Relaxed point defects in CaAl2O4 (P21/c)

Each is one defect in a periodic cell, named by the atoms that it adds and removes. Nearby atoms may have rearranged, and its site needn't be the most stable one. Unless it was free, the lattice is the bulk crystal's, which may come from another functional.

Ca in place of one O atom (Al32Ca17O63, charge -1, atomic moments summing to 0.3 μB), loosely relaxed in r2SCAN+rVV10:
112
Lattice="7.8878 -8.5753 -0.131 -7.8878 -8.5753 0.131 -7.1698 0 -10.0986" pbc="T T T"
O -3.156 -7.271 -10.005
O -5.073 -12.198 -9.767
O -5.11 -3.569 -9.798
O -13.353 -9.129 -9.567
O -5.908 -14.948 -9.438
O -11.141 -7.255 -9.29
O -6.171 -6.262 -9.263
Al -1.721 -7.747 -9.158
Al -5.878 -8.027 -8.972
Al -9.457 -7.761 -8.915
Al -12.756 -7.654 -8.786
Ca -7.274 -1.754 -8.753
Al -9.102 -13.419 -8.676
Al -5.818 -13.374 -8.709
Ca -3.72 -10.584 -8.707
Al -8.971 -4.778 -8.676
Al -5.83 -4.697 -8.671
Ca -11.531 -10.596 -8.538
O -7.461 -12.974 -8.228
Ca -7.724 -10.672 -8.233
O -7.427 -4.073 -8.211
O -1.83 -9.158 -8.098
O -2.224 -12.297 -8.013
O -1.43 -6.405 -8.04
O -9.594 -9.185 -7.879
O -9.042 -6.37 -7.899
O -9.976 -12.155 -7.827
O -4.813 -8.045 -7.42
O -4.632 -16.565 -7.208
O -5.528 -2.088 -7.159
O -5.064 -13.516 -7.113
O -5.707 -10.709 -7.056
O -4.97 -4.857 -7.138
O 0.609 -8.45 -7.029
Ca -3.174 -14.921 -6.591
Al -0.993 -9.011 -6.567
Ca -3.36 -6.549 -6.611
Al 2.176 -9.079 -6.525
Ca 0.382 -6.114 -6.431
Al -1.88 -11.91 -6.337
Al -5.718 -9.083 -6.346
Al -8.909 -8.967 -6.25
O -7.299 -8.32 -6.289
Ca -7.293 -6 -6.306
Al -5.053 -12.044 -6.152
Al -1.897 -3.328 -6.214
Al -4.979 -3.415 -6.133
O -0.779 -10.62 -5.943
O -8.62 -10.641 -5.783
O -3.45 -11.5 -5.701
O -3.431 -2.836 -5.573
O -1.251 -13.367 -5.527
O -1.64 -7.874 -5.412
O -1.265 -4.77 -5.418
O -9.847 -7.934 -5.231
O 2.225 -9.352 -4.804
O -5.211 -9.172 -4.659
O -5.924 -3.821 -4.719
O -5.896 -12.318 -4.638
O -3.751 -5.653 -4.532
O -3.674 -14.174 -4.395
O 1.519 -6.526 -4.446
O -6.405 -6.476 -4.2
Al -2.032 -13.692 -3.998
Ca 0.402 -10.999 -4.039
Al -2.193 -5.118 -3.957
Al -5.304 -13.795 -3.869
Al -5.284 -5.213 -3.841
Ca -7.717 -11.088 -3.672
Al -1.48 -8.063 -3.674
Al 1.762 -8.081 -3.675
Al -9.329 -8.07 -3.575
Al -6.151 -8.105 -3.645
Ca -4.003 -10.871 -3.55
O -7.737 -8.743 -3.315
Ca -4.033 -2.009 -3.325
O 0.138 -8.602 -3.144
O -1.483 -15.034 -2.984
O -2.02 -12.266 -2.966
O -2.166 -3.659 -2.956
O -2.478 -9.283 -2.905
O -1.714 -6.476 -2.94
O -2.31 -0.663 -2.787
O 2.988 -7.965 -2.449
O 1.874 -10.899 -2.304
O -4.992 -13.31 -2.205
O -6.033 -10.728 -2.086
O -4.946 -4.907 -2.146
O -5.482 -7.934 -1.982
O 0.253 -4.374 -1.904
Ca 4.455 -6.229 -1.792
O 0.291 -13.067 -1.618
Ca 0.25 -15.37 -1.353
Al -1.299 -12.424 -1.366
Al 1.899 -12.385 -1.404
Al -1.342 -3.821 -1.414
Al 1.811 -3.73 -1.422
Ca -3.586 -6.523 -1.334
Al -2.387 -9.576 -1.18
Al 5.837 -9.527 -1.223
Ca -0.105 -6.541 -1.17
Al -5.497 -9.428 -1.056
Ca 0.541 -9.639 -1.043
O 4.219 -9.905 -0.698
Al 3.052 -8.52 -0.732
O -1.04 -2.296 -0.664
O -1.291 -10.839 -0.602
O -3.927 -10.063 -0.633
O -1.839 -8.05 -0.523
O 6.575 -8.16 -0.362
O -2.13 -13.512 -0.296
O -1.982 -5.027 -0.313

Ca in place of one Al atom (Al31Ca17O64, charge -1), loosely relaxed in r2SCAN+rVV10:
112
Lattice="7.8878 -8.5753 -0.131 -7.8878 -8.5753 0.131 -7.1698 0 -10.0986" pbc="T T T"
O -5.006 -12.173 -9.773
O -5.105 -3.627 -9.768
O -5.476 -9.129 -9.7
O -11.373 -7.474 -9.542
O -3.332 -7.186 -9.509
O -6.035 -14.895 -9.328
O -13.647 -9.125 -9.272
O -6.056 -6.399 -9.331
Al -1.716 -7.725 -9.064
Al -9.747 -7.815 -8.968
Al -4.914 -7.639 -8.927
Ca -7.28 -10.34 -8.771
Al -9.003 -13.363 -8.732
Al -5.832 -13.285 -8.712
Al -12.925 -7.664 -8.702
Al -9.129 -4.803 -8.734
Al -5.879 -4.774 -8.72
Ca -7.358 -1.889 -8.684
Ca -3.613 -10.584 -8.646
Ca -11.537 -10.696 -8.55
O -7.435 -12.668 -8.344
O -7.51 -4.267 -8.3
O -1.646 -9.202 -8.103
O -1.173 -6.378 -8.078
O -2.21 -12.245 -7.955
O -9.61 -9.253 -7.967
O -9.316 -6.404 -7.997
O -2.213 -3.777 -7.956
O -4.574 -8.019 -7.247
O -4.616 -16.517 -7.142
O -5.084 -13.485 -7.123
O -5.552 -10.66 -7.138
O -5.125 -4.919 -7.123
O -5.602 -2.1 -7.081
O -7.243 -8.456 -6.807
O 0.641 -8.39 -6.749
Ca -3.183 -6.317 -6.575
Ca -3.195 -14.91 -6.49
Al -0.963 -9.021 -6.472
Ca -7.457 -6.09 -6.463
Al -8.848 -9.055 -6.393
Al -5.651 -9.068 -6.358
Al 2.225 -9.082 -6.444
Ca 0.536 -6.064 -6.433
Al -1.874 -11.92 -6.258
Al -1.859 -3.373 -6.28
Al -5.041 -12.021 -6.148
Al -5.051 -3.459 -6.131
O -0.765 -10.645 -5.851
O -8.638 -10.666 -5.76
O -3.434 -2.949 -5.666
O -3.448 -11.5 -5.638
O -1.312 -13.43 -5.521
O -1.284 -4.864 -5.501
O -1.842 -7.933 -5.429
O -9.632 -7.916 -5.327
O -5.917 -12.395 -4.68
O 2.453 -9.291 -4.714
O -5.441 -9.203 -4.628
O -5.873 -3.716 -4.606
O -6.44 -6.419 -4.51
O -3.699 -14.207 -4.384
O 1.5 -6.535 -4.391
O -3.716 -5.647 -4.436
Al -2.078 -13.694 -3.953
Al -2.105 -5.128 -3.962
Al -5.306 -13.824 -3.822
Ca 0.289 -11.021 -3.805
Al -5.319 -5.234 -3.845
Ca -7.619 -11.033 -3.717
Al -1.577 -8.068 -3.705
Al 1.643 -8.126 -3.698
Al -6.266 -7.954 -3.697
Al -9.396 -8.073 -3.601
Ca -3.976 -10.839 -3.482
Ca -3.979 -2.313 -3.498
O 0.021 -8.704 -3.34
O -7.798 -8.689 -3.232
O -1.576 -15.054 -2.961
O -1.957 -12.206 -3.018
O 5.327 -9.149 -2.975
O -1.959 -3.637 -3.029
O -1.616 -6.472 -2.938
O -2.638 -9.101 -2.768
O 2.908 -4.961 -2.252
O -5.948 -10.992 -2.249
O 1.951 -10.716 -2.159
O -5.597 -7.366 -2.192
O -4.831 -4.65 -2.23
O 2.362 -7.912 -2.087
O 0.378 -13.037 -1.803
Ca 4.368 -6.538 -1.578
O 0.266 -4.552 -1.64
Ca -3.586 -6.45 -1.479
Al -1.215 -12.383 -1.414
Al 1.925 -12.313 -1.402
Al -1.306 -3.837 -1.392
Al 1.859 -3.845 -1.402
Ca 0.121 -15.306 -1.293
Al 5.68 -9.515 -1.286
Ca 0.113 -6.827 -1.303
Al 2.482 -9.395 -1.152
Al -2.148 -9.59 -1.129
Ca -5.412 -9.263 -1.058
O -0.886 -10.77 -0.827
O 4.089 -9.917 -0.689
O -1.127 -2.232 -0.718
O -3.568 -10.319 -0.493
O 6.222 -8.013 -0.521
O -2.023 -13.532 -0.366
O -2.218 -4.912 -0.35
O -1.634 -8.077 -0.331

Al in place of one O atom (Al33Ca16O63, charge +1), loosely relaxed in r2SCAN+rVV10:
112
Lattice="7.8878 -8.5753 -0.131 -7.8878 -8.5753 0.131 -7.1698 0 -10.0986" pbc="T T T"
O -4.865 -12.332 -9.821
O -5.508 -9.15 -9.702
O -5.047 -3.646 -9.677
O -13.357 -9.196 -9.589
O -3.361 -7.231 -9.511
O -5.941 -15.037 -9.407
O -6.057 -6.408 -9.271
Al -1.732 -7.701 -9.058
Al -9.903 -7.809 -8.986
Al -12.558 -7.697 -8.918
Al -4.931 -7.667 -8.893
Al -9.033 -13.344 -8.76
Ca -7.356 -10.355 -8.753
Ca -7.208 -1.814 -8.761
Al -5.839 -13.437 -8.705
O -7.41 -12.694 -8.595
Ca -11.453 -10.612 -8.596
Al -9.091 -4.777 -8.627
Al -5.872 -4.789 -8.643
Ca -3.598 -10.463 -8.519
O -7.49 -4.189 -8.294
O -1.634 -9.194 -8.121
O -1.215 -6.341 -8.077
O -9.411 -9.274 -8.043
O -9.257 -6.42 -8.008
O -2.24 -12.232 -7.902
O -10.03 -12.258 -7.828
O -4.52 -8.109 -7.231
O -5.636 -10.679 -7.135
O -12.458 -7.956 -7.139
O -5.494 -2.111 -7.112
O -5.269 -13.515 -7.039
O -5.171 -4.975 -7.009
O 0.704 -8.49 -6.88
O -7.207 -8.364 -6.646
Ca -3.244 -14.873 -6.533
Al 2.317 -9.067 -6.513
Al -0.904 -9.049 -6.522
Ca -3.178 -6.341 -6.504
Al -8.826 -9.007 -6.396
Ca 0.466 -6.19 -6.401
Al -5.654 -9.099 -6.331
Ca -7.462 -6.1 -6.264
Al -1.836 -3.353 -6.264
Al -1.928 -11.896 -6.206
Al -5.136 -12.021 -6.113
Al -5.032 -3.466 -6.1
O -0.812 -10.63 -5.801
O -8.66 -10.617 -5.718
O -3.525 -11.481 -5.648
O -3.413 -3.041 -5.603
O -1.323 -13.391 -5.47
O -1.652 -7.842 -5.499
O -1.283 -4.854 -5.491
O -9.67 -7.879 -5.349
O 2.582 -9.216 -4.783
O -5.933 -12.306 -4.568
O -5.437 -9.272 -4.605
O -5.793 -3.726 -4.507
O -3.756 -14.184 -4.389
O 1.473 -6.531 -4.361
O -6.378 -6.468 -4.173
O -3.652 -5.746 -4.196
Al -2.146 -13.675 -3.935
Al -2.012 -5.114 -3.915
Al -5.353 -13.796 -3.802
Ca 0.224 -11.078 -3.809
Al -1.387 -8.068 -3.792
Ca -7.67 -10.987 -3.684
Al 1.724 -8.134 -3.717
Al -5.255 -5.216 -3.732
Al -6.273 -8.116 -3.604
Al -9.456 -8.029 -3.617
Ca -3.927 -2.18 -3.554
Ca -4.029 -10.823 -3.463
O 0.131 -8.803 -3.389
O -7.876 -8.682 -3.236
O -1.617 -15.023 -2.95
O -2.047 -12.169 -3.017
O -1.422 -6.486 -2.983
O -1.932 -3.615 -2.991
O 5.287 -9.085 -2.941
O -2.563 -9.029 -2.895
O 1.972 -10.735 -2.164
O 2.833 -4.894 -2.233
O 2.39 -7.935 -2.082
O -6.09 -10.858 -1.994
O -5.536 -8.033 -1.996
O -4.914 -4.869 -1.954
Ca -3.483 -6.986 -1.932
O 0.262 -12.999 -1.803
Ca 4.316 -6.507 -1.564
Al -1.343 -12.373 -1.403
Al 1.779 -12.287 -1.428
O 0.206 -4.566 -1.445
Ca 0.113 -15.37 -1.321
Al 5.669 -9.463 -1.26
Ca 0.176 -6.866 -1.259
Al 1.803 -3.847 -1.292
Al -1.314 -3.737 -1.339
Al -2.23 -9.54 -1.212
Al 2.51 -9.408 -1.13
Al -5.467 -9.525 -1.046
O -1.061 -10.751 -0.795
O -3.823 -10.154 -0.819
O -1.064 -2.127 -0.74
O 4.102 -9.956 -0.646
O 6.224 -7.963 -0.507
O -2.191 -13.488 -0.373
O -1.819 -7.989 -0.44
O -2.428 -4.611 -0.265
Al -4.214 -4.998 -0.004

Al in place of one O atom (Al33Ca16O63, charge +3), loosely relaxed in r2SCAN+rVV10:
112
Lattice="7.8878 -8.5753 -0.131 -7.8878 -8.5753 0.131 -7.1698 0 -10.0986" pbc="T T T"
O -4.977 -3.963 -9.804
O -5.2 -12.198 -9.746
O -5.513 -9.203 -9.713
O -13.707 -9.213 -9.62
O -3.468 -7.141 -9.501
O -6.239 -14.988 -9.313
Al -1.838 -7.711 -9.106
O -6.376 -6.636 -9.13
Ca -7.141 -10.678 -8.867
Al -10.926 -7.996 -8.897
Al -4.972 -7.744 -8.891
Al -9.062 -4.786 -8.755
Ca -7.494 -1.955 -8.76
Al -9.03 -13.428 -8.699
Al -5.848 -13.416 -8.665
Ca -3.62 -10.651 -8.672
Al -8.052 -7.601 -8.662
Al -5.922 -4.919 -8.701
Al -5.833 -16.479 -8.594
Ca -11.635 -10.971 -8.609
O -7.451 -4.158 -8.419
O -7.452 -12.846 -8.181
O -1.635 -9.193 -8.165
O -9.587 -8.887 -8.068
O -1.276 -6.432 -8.031
O -2.185 -12.291 -7.943
O -8.906 -6.298 -7.854
O -10.057 -12.298 -7.837
O -12.279 -8.307 -7.406
O 0.918 -8.406 -7.262
O -5.593 -10.735 -7.156
O -7.28 -8.472 -7.163
O -4.58 -8.109 -7.222
O -5.582 -2.243 -7.211
O -5.063 -13.554 -7.091
O -5.153 -5.041 -7.113
Ca -3.086 -14.797 -6.616
Al 2.404 -9.26 -6.553
Al -0.805 -8.938 -6.628
Ca -3.194 -6.407 -6.536
Al -5.729 -9.142 -6.427
Al -8.887 -8.986 -6.445
Ca 0.412 -5.922 -6.357
Al -1.834 -11.793 -6.284
Al -1.875 -3.315 -6.281
Al -5.045 -3.555 -6.162
Al -5.004 -12.048 -6.145
Ca -7.4 -5.77 -6.098
O -0.617 -10.557 -5.994
O -8.675 -10.57 -5.784
O -3.428 -11.375 -5.707
O -3.48 -2.908 -5.715
O -1.554 -7.861 -5.475
O -1.311 -4.773 -5.469
O -1.282 -13.229 -5.405
O -9.547 -7.812 -5.354
O 2.466 -9.272 -4.838
O -5.682 -9.287 -4.684
O -5.941 -3.837 -4.68
O -5.897 -12.325 -4.648
O -3.738 -14.157 -4.544
O 1.471 -6.542 -4.406
O -3.725 -5.657 -4.407
O -6.434 -6.512 -4.229
Al -5.314 -13.818 -3.887
Al -2.19 -13.609 -3.943
Al -2.122 -5.097 -3.947
Ca 0.244 -11.094 -3.828
Al 1.669 -8.152 -3.752
Al -5.311 -5.253 -3.801
Ca -7.598 -10.992 -3.704
Al -1.493 -8.061 -3.712
Ca -3.968 -10.676 -3.582
Al -6.309 -8.099 -3.551
Al -9.449 -8.01 -3.609
Ca -3.968 -2.247 -3.528
O 0.068 -8.766 -3.359
O -7.9 -8.69 -3.121
O -1.667 -14.984 -2.984
O -2.18 -12.139 -2.97
O 5.228 -9.066 -3.009
O -1.566 -6.45 -2.967
O -2.072 -3.606 -3.021
O -2.602 -9.002 -2.674
O 2.885 -4.947 -2.324
O 1.957 -10.76 -2.19
O 2.349 -7.931 -2.124
O -5.012 -4.85 -2.123
O -5.531 -7.884 -1.982
O -5.688 -10.751 -1.898
O 0.203 -12.875 -1.829
O 0.296 -4.331 -1.828
Ca 4.309 -6.55 -1.586
Ca 0.247 -6.677 -1.542
Ca 0.002 -15.23 -1.351
Al -1.424 -12.357 -1.39
Al 1.816 -12.337 -1.395
Ca -3.541 -6.453 -1.426
Al -1.322 -3.767 -1.428
Al 1.919 -3.818 -1.424
Al 5.632 -9.458 -1.328
Al 2.459 -9.415 -1.178
Al -2.198 -9.342 -0.975
Al -5.503 -9.283 -0.945
O -1.166 -2.167 -0.769
O 4.066 -9.894 -0.682
O -1.392 -10.818 -0.576
O 6.14 -7.948 -0.548
O -2.122 -4.916 -0.376
O -2.076 -13.59 -0.33
O -3.855 -9.377 -0.163
O -1.277 -8.006 -0.248

Al in place of one O atom (Al33Ca16O63, charge +5), relaxed in r2SCAN+rVV10:
112
Lattice="7.8878 -8.5753 -0.131 -7.8878 -8.5753 0.131 -7.1698 0 -10.0986" pbc="T T T"
Al -2.925 -11.989 -9.976
O -4.633 -12.471 -9.855
O -5.427 -9.274 -9.607
O -13.654 -9.234 -9.555
O -5.166 -3.624 -9.62
O -3.334 -7.365 -9.426
O -6.008 -6.451 -9.444
O -5.959 -15.031 -9.339
Al -9.781 -8.049 -9.076
Al -1.658 -7.681 -9.053
Al -4.967 -7.7 -8.906
Al -8.934 -13.332 -8.809
Ca -7.413 -10.374 -8.752
Al -9.135 -5.017 -8.762
Ca -7.271 -2.168 -8.766
Al -5.753 -13.41 -8.736
O -7.311 -12.65 -8.684
Al -5.859 -4.915 -8.671
Al -5.79 -16.525 -8.517
Ca -11.513 -10.661 -8.413
O -2.213 -12.14 -8.293
O -9.913 -6.489 -8.314
O -7.56 -4.541 -8.257
O -1.561 -9.165 -8.114
O -1.094 -6.329 -8.097
Ca -3.684 -10.05 -8.008
O -9.942 -12.248 -7.881
O -9.523 -9.329 -7.95
O -12.343 -8.293 -7.262
O 0.924 -8.426 -7.201
O -4.657 -8.109 -7.179
O -5.18 -13.532 -7.075
O -5.119 -5.081 -7.075
O -5.615 -2.257 -7.122
O -5.761 -10.653 -7.043
O -7.359 -8.278 -6.661
Al -0.707 -9.038 -6.605
Ca -3.127 -6.397 -6.588
Ca -3.354 -15.08 -6.475
Al 2.396 -9.272 -6.47
Al -1.856 -11.906 -6.434
Al -5.853 -9.057 -6.258
Al -8.904 -9.046 -6.312
Ca 0.43 -6.085 -6.258
Al -1.806 -3.341 -6.304
Al -5.109 -12.029 -6.15
Ca -7.372 -6.026 -6.195
Al -5.013 -3.584 -6.156
O -0.638 -10.697 -6.04
O -3.452 -11.366 -5.95
O -3.43 -2.943 -5.771
O -1.43 -13.451 -5.7
O -8.608 -10.647 -5.676
O -1.393 -7.868 -5.501
O -1.301 -4.847 -5.527
O -9.828 -8.013 -5.256
O 2.42 -9.32 -4.754
O -5.809 -12.304 -4.555
O -5.835 -3.813 -4.623
O -5.597 -9.309 -4.541
O -3.748 -14.152 -4.436
O -3.667 -5.768 -4.396
O 1.514 -6.564 -4.248
O -6.435 -6.52 -4.214
Al -2.117 -13.69 -4.041
Al -2.077 -5.119 -3.987
Al -5.265 -5.293 -3.853
Ca 0.307 -11.085 -3.848
Al -5.296 -13.802 -3.747
Ca -7.516 -10.978 -3.697
Al -1.408 -8.036 -3.745
Ca -3.937 -10.763 -3.642
Al 1.723 -8.19 -3.62
Ca -3.929 -2.259 -3.62
Al -9.524 -8.097 -3.533
Al -6.347 -8.106 -3.507
O 0.095 -8.788 -3.248
O -1.95 -12.165 -3.146
O -7.936 -8.74 -3.12
O -2.016 -3.618 -3.065
O -1.627 -15.027 -3.005
O -1.487 -6.433 -2.973
O 5.162 -9.111 -2.828
O -2.663 -8.944 -2.842
O -4.911 -4.923 -2.17
O 2.888 -4.928 -2.174
O 2.06 -10.843 -2.125
O 2.465 -8.066 -2.008
O -5.621 -7.844 -1.917
O -5.551 -10.731 -1.805
Ca -3.545 -6.698 -1.767
O 0.263 -12.953 -1.713
O 0.326 -4.392 -1.673
Al 1.88 -12.455 -1.468
Al -1.384 -12.37 -1.456
Ca 4.344 -6.56 -1.547
Al -1.275 -3.793 -1.497
Ca 0.325 -6.772 -1.446
Ca 0.046 -15.292 -1.335
Al 1.943 -3.765 -1.275
Al 5.688 -9.525 -1.214
Al -2.203 -9.327 -1.191
Al 2.527 -9.544 -1.053
Al -5.457 -9.236 -0.876
O -1.436 -10.78 -0.716
O -1.151 -2.264 -0.692
O 4.145 -10.305 -0.476
O 6.221 -8.016 -0.51
O -2.133 -13.564 -0.412
O -1.521 -7.903 -0.372
O -2.462 -4.633 -0.375
O -3.77 -8.985 -0.172

Al in place of one O atom (Al33Ca16O63, charge -1), loosely relaxed in r2SCAN+rVV10:
112
Lattice="7.8878 -8.5753 -0.131 -7.8878 -8.5753 0.131 -7.1698 0 -10.0986" pbc="T T T"
O -5.286 -3.55 -9.769
O -5.396 -12.1 -9.718
O -5.489 -9.176 -9.702
O -13.386 -9.105 -9.565
O -3.354 -7.281 -9.571
O -5.961 -6.379 -9.367
Al -11.318 -5.722 -9.286
O -6.376 -15.073 -9.245
Al -9.787 -7.75 -9.083
Al -1.748 -7.744 -9.065
Ca -7.2 -10.551 -8.855
Al -4.916 -7.69 -8.94
Al -8.92 -4.801 -8.775
Ca -7.253 -1.953 -8.785
Al -9.085 -13.368 -8.71
Al -12.912 -7.59 -8.686
Al -5.868 -13.465 -8.616
Ca -3.609 -10.7 -8.647
Al -5.81 -4.806 -8.65
Ca -11.547 -10.514 -8.442
O -7.507 -12.791 -8.26
O -1.893 -12.069 -8.065
O -1.667 -9.219 -8.114
O -9.613 -9.174 -8.017
O -9.377 -6.36 -7.98
O -1.338 -6.375 -8.045
O -7.374 -4.371 -8.001
O -10.114 -12.222 -7.866
O -4.58 -8.058 -7.25
O -5.628 -10.686 -7.104
O -12.471 -8.189 -7.068
O -4.925 -4.937 -7.124
O -5.627 -2.16 -7.106
O -5.418 -13.575 -6.86
O -7.252 -8.38 -6.766
O 0.646 -8.442 -6.827
Ca -3.339 -15.006 -6.459
Al -0.955 -9.063 -6.51
Ca -3.193 -6.397 -6.519
Al 2.186 -9.162 -6.436
Al -5.697 -9.077 -6.382
Al -8.853 -9.016 -6.44
Ca 0.412 -6.113 -6.435
Al -1.81 -11.925 -6.323
Ca -7.54 -6.107 -6.305
Al -1.864 -3.312 -6.305
Al -5.112 -12.037 -6.109
Al -5.012 -3.486 -6.145
O -3.448 -11.544 -5.835
O -0.785 -10.632 -5.763
O -8.644 -10.612 -5.741
O -3.436 -2.889 -5.657
O -1.357 -13.422 -5.496
O -1.758 -7.921 -5.459
O -1.329 -4.805 -5.515
O -9.621 -7.891 -5.33
O 2.443 -9.279 -4.717
O -5.474 -9.24 -4.645
O -5.854 -3.756 -4.626
O -5.752 -12.214 -4.483
O -3.766 -14.248 -4.339
O -6.414 -6.5 -4.303
O 1.455 -6.488 -4.323
O -3.709 -5.708 -4.325
Al -2.156 -13.695 -3.953
Al -2.093 -5.083 -3.969
Ca 0.273 -11.078 -3.771
Al -1.459 -8.056 -3.751
Al -5.329 -5.23 -3.822
Al -5.342 -13.773 -3.74
Ca -7.497 -10.947 -3.716
Al 1.656 -8.106 -3.684
Ca -3.919 -10.739 -3.649
Al -9.413 -8.058 -3.604
Al -6.238 -8.076 -3.584
Ca -3.993 -2.239 -3.5
O 0.068 -8.773 -3.344
O -7.828 -8.678 -3.175
O -1.607 -15.04 -2.962
O -2.092 -12.193 -3.03
O 5.302 -9.122 -2.974
O -1.466 -6.438 -3.041
O -2.153 -3.662 -2.947
O -2.608 -9.015 -2.821
O 2.927 -4.894 -2.166
O 0.411 -4.13 -2.219
O 1.949 -10.794 -2.145
O 2.4 -7.959 -2.091
O -5.047 -4.896 -2.124
O -5.713 -10.668 -2.026
O -5.496 -7.875 -1.989
O 0.237 -13.021 -1.852
Ca -3.475 -6.649 -1.842
Ca 4.334 -6.567 -1.585
Al -1.138 -3.742 -1.511
Al -1.353 -12.413 -1.431
Al 1.801 -12.378 -1.356
Al 1.914 -3.68 -1.428
Ca 0.076 -15.348 -1.302
Al 5.657 -9.512 -1.288
Ca 0.117 -6.625 -1.275
Al -2.166 -9.473 -1.16
Al 2.476 -9.445 -1.146
Al -5.337 -9.316 -0.98
O -1.12 -10.804 -0.806
O -1.067 -2.168 -0.769
O 4.086 -10 -0.705
O 6.202 -8.016 -0.523
O -3.729 -9.757 -0.433
O -1.554 -8.014 -0.395
O -2.139 -13.532 -0.347
O -1.262 -4.998 -0.347

Al in place of one O atom (Al33Ca16O63, charge -3), loosely relaxed in r2SCAN+rVV10:
112
Lattice="7.8878 -8.5753 -0.131 -7.8878 -8.5753 0.131 -7.1698 0 -10.0986" pbc="T T T"
O -5.098 -3.557 -9.797
O -5.519 -9.145 -9.728
O -5.485 -11.998 -9.629
O -13.496 -9.047 -9.615
O -3.33 -7.314 -9.61
O -5.903 -6.35 -9.463
Al -11.56 -5.722 -9.415
Al -1.728 -7.742 -9.053
Al -4.902 -7.682 -8.992
Al -9.744 -7.597 -9.013
Ca -7.187 -10.542 -8.857
O -6.706 -15.167 -8.832
Al -9.049 -4.857 -8.765
Al -9.134 -13.345 -8.702
Ca -3.617 -10.865 -8.661
Al -13.059 -7.528 -8.683
Al -5.775 -4.776 -8.742
Ca -7.412 -1.992 -8.7
Al -5.942 -13.492 -8.611
Ca -11.564 -10.423 -8.47
O -7.575 -12.74 -8.24
O -7.362 -4.307 -8.231
O -1.632 -9.2 -8.078
O -1.742 -11.966 -8.015
O -9.631 -9.118 -8.022
O -1.434 -6.343 -8.032
O -10.189 -12.203 -7.877
O -8.992 -6.436 -7.881
O -4.612 -8.01 -7.29
O -4.984 -4.958 -7.164
O -5.596 -10.667 -7.099
O -12.506 -8.184 -7.093
O -5.621 -2.145 -7.147
O -5.466 -13.553 -6.838
O 0.629 -8.486 -6.701
O -7.236 -8.386 -6.672
Ca -3.291 -14.988 -6.556
Ca -3.212 -6.403 -6.55
Ca 0.432 -6.161 -6.537
Al 2.198 -9.172 -6.42
Al -5.663 -9.065 -6.384
Al -0.981 -9.077 -6.445
Al -8.863 -8.983 -6.439
Ca -7.367 -6.023 -6.382
Al -1.785 -11.933 -6.274
Al -1.886 -3.318 -6.322
Al -5.026 -3.485 -6.206
Al -5.123 -12.03 -6.104
O -3.441 -11.599 -5.82
O -8.678 -10.611 -5.775
O -0.824 -10.623 -5.654
O -3.462 -2.951 -5.63
O -1.286 -13.443 -5.505
O -1.292 -4.804 -5.549
O -1.817 -7.935 -5.432
O -9.719 -7.943 -5.315
O -5.976 -3.808 -4.776
O 2.459 -9.339 -4.699
O -5.345 -9.227 -4.67
O -5.757 -12.223 -4.473
O -3.701 -14.26 -4.378
O -3.694 -5.7 -4.443
O -6.384 -6.528 -4.334
O 1.511 -6.513 -4.339
Al -2.075 -13.759 -3.965
Al -5.318 -5.218 -3.951
Al -2.082 -5.108 -4.02
Al -5.28 -13.795 -3.79
Ca -7.596 -11.066 -3.714
Ca 0.308 -11.108 -3.695
Al -6.246 -8.124 -3.652
Al -1.477 -8.086 -3.729
Al 1.682 -8.13 -3.688
Ca -3.916 -10.793 -3.609
Al -9.413 -8.12 -3.609
Ca -4.013 -2.361 -3.429
O -7.824 -8.791 -3.315
O 0.08 -8.754 -3.326
O -1.986 -12.262 -3.026
O 5.313 -9.183 -2.954
O -1.512 -6.457 -3.049
O -2.003 -3.651 -3.033
O -1.554 -15.105 -2.948
O -2.59 -9.081 -2.809
O -4.864 -4.646 -2.388
O -4.866 -13.429 -2.102
O 1.948 -10.87 -2.07
O -5.803 -10.686 -2.054
O 2.458 -8.014 -2.109
O -5.528 -7.916 -2.064
O 0.437 -4.264 -2.081
O 0.326 -13.098 -1.759
Ca -3.576 -6.596 -1.842
Ca 4.363 -6.589 -1.605
Al -1.146 -3.805 -1.49
Al -1.275 -12.457 -1.406
Al 1.969 -3.706 -1.439
Al 5.655 -9.551 -1.268
Ca 0.035 -6.651 -1.264
Al 1.965 -12.553 -1.235
Ca 0.162 -15.367 -1.122
Al -2.224 -9.491 -1.117
Al 2.473 -9.493 -1.137
Al -5.418 -9.319 -1.006
O -1.167 -10.83 -0.784
O -1.081 -2.225 -0.759
O 4.088 -10.046 -0.674
O -3.817 -9.816 -0.49
O 6.214 -8.059 -0.509
O -1.615 -8.024 -0.381
O -1.496 -5.079 -0.405
O -2.115 -13.568 -0.343
